Relaxed crystal structures

ZnSnAs2 (I-42d), relaxed in HSE06:
{"group": "I-42d", "cell": {"a": 5.884, "c": 11.787}, "sites": [["Zn", "4a", 0, 0, 0], ["Sn", "4b", 0, 0, 0.5], ["As", "8d", 0.2304, 0.25, 0.125]]}

SnGe7 (P-43m), relaxed in HSE06:
{"group": "P-43m", "cell": {"a": 5.798}, "sites": [["Sn", "1a", 0, 0, 0], ["Ge", "3c", 0, 0.5, 0.5], ["Ge", "4e", 0.2582, 0.2582, 0.2582]]}

SnGe6Si (I-42m), relaxed in HSE06:
{"group": "I-42m", "cell": {"a": 5.762, "c": 11.482}, "sites": [["Sn", "2a", 0, 0, 0], ["Si", "2b", 0, 0, 0.5], ["Ge", "4d", 0, 0.5, 0.25], ["Ge", "8i", 0.2659, 0.2659, 0.1276]]}

SnGe7 (I-42m), relaxed in HSE06:
{"group": "I-42m", "cell": {"a": 5.797, "c": 11.576}, "sites": [["Sn", "2a", 0, 0, 0], ["Ge", "2b", 0, 0, 0.5], ["Ge", "4d", 0, 0.5, 0.25], ["Ge", "8i", 0.2618, 0.2618, 0.1291]]}

SnGe6Si (P-42m), relaxed in HSE06:
{"group": "P-42m", "cell": {"a": 5.764, "c": 5.755}, "sites": [["Sn", "1a", 0, 0, 0], ["Si", "1d", 0.5, 0.5, 0], ["Ge", "2f", 0.5, 0, 0.5], ["Ge", "4n", 0.2613, 0.2613, 0.2549]]}

SnGe6Si (R3m), relaxed in HSE06:
{"group": "R3m", "cell": {"a": 8.147, "c": 9.996}, "sites": [["Sn", "3a", 0, 0, 0.003], ["Si", "3a", 0, 0, 0.2587], ["Ge", "9b", 0.1649, -0.1649, 0.3323], ["Ge", "9b", -0.172, 0.172, -0.0864]]}

CdSnAs2 (I-42d), relaxed in HSE06:
{"group": "I-42d", "cell": {"a": 6.144, "c": 12.03}, "sites": [["Cd", "4a", 0, 0, 0], ["Sn", "4b", 0, 0, 0.5], ["As", "8d", 0.2558, 0.25, 0.125]]}

MgCd5Sn6As12 (C2), relaxed in HSE06:
{"group": "C2", "cell": {"a": 19.419, "b": 11.988, "c": 6.139, "beta": 108.44}, "sites": [["Mg", "2a", 0, 0.0001, 0], ["Cd", "4c", 0.3332, 0, 0.3336], ["Cd", "2b", 0, 0.2474, 0.5], ["Cd", "4c", 0.3342, 0.2513, 0.8328], ["Sn", "2a", 0, 0.4998, 0], ["Sn", "4c", 0.3334, 0.5002, 0.3338], ["Sn", "2b", 0, 0.7503, 0.5], ["Sn", "4c", 0.3335, 0.7499, 0.8337], ["As", "4c", 0.085, 0.1228, 0.8388], ["As", "4c", 0.4185, 0.125, 0.1686], ["As", "4c", 0.7518, 0.1257, 0.501], ["As", "4c", 0.082, 0.8772, 0.3367], ["As", "4c", 0.4169, 0.8745, 0.6716], ["As", "4c", 0.7501, 0.8749, 0.0062]]}

SnGe3 (I-42d), relaxed in HSE06:
{"group": "I-42d", "cell": {"a": 5.912, "c": 11.762}, "sites": [["Ge", "4a", 0, 0, 0], ["Sn", "4b", 0, 0, 0.5], ["Ge", "8d", 0.2257, 0.25, 0.125]]}

Sn2Ge5Si (I-4), relaxed in HSEsol:
{"group": "I-4", "cell": {"a": 5.823, "c": 11.565}, "sites": [["Si", "2a", 0, 0, 0], ["Ge", "2c", 0, 0.5, 0.25], ["Sn", "2b", 0, 0, 0.5], ["Sn", "2d", 0, 0.5, 0.75], ["Ge", "8g", 0.2213, 0.2461, 0.1235]]}

SnGe9 (I-4), relaxed in HSE06:
{"group": "I-4", "cell": {"a": 9.12, "c": 5.775}, "sites": [["Sn", "2a", 0, 0, 0], ["Ge", "2c", 0, 0.5, 0.25], ["Ge", "8g", 0.4, 0.1964, 0.001], ["Ge", "8g", 0.2085, 0.105, 0.2656]]}

SnGe5Si2 (I-4), relaxed in HSE06:
{"group": "I-4", "cell": {"a": 5.725, "c": 11.413}, "sites": [["Sn", "2a", 0, 0, 0], ["Si", "2b", 0, 0, 0.5], ["Si", "2c", 0, 0.5, 0.25], ["Ge", "2d", 0, 0.5, 0.75], ["Ge", "8g", 0.2616, 0.2703, 0.1292]]}
